Relaxed surfaces of MgSe2Si4S2Li2 (P-3m1)

Miller indices refer to the conventional cell with roughly a = 3.9 Å, c = 16.6 Å. A slab's termination, or an adsorbate's site, needn't be the most stable one. Unless it was free, the lattice is the bulk crystal's, which may come from another functional.

A (0001) slab (2 Li, 1 Mg, 2 S, 2 Se and 4 Si atoms), relaxed in r2SCAN+rVV10:
11
Lattice="3.9658 0 0 -1.9829 3.4344 0 0 0 28.5088" pbc="T T F"
Li 1.983 1.145 7.334
S 0 2.29 7.669
Si 0 2.29 9.827
Si 1.983 1.145 10.581
Se 1.983 1.145 12.868
Mg 0 0 14.254
Se 0 2.29 15.64
Si 0 2.29 17.927
Si 1.983 1.145 18.682
S 1.983 1.145 20.839
Li 0 2.29 21.175
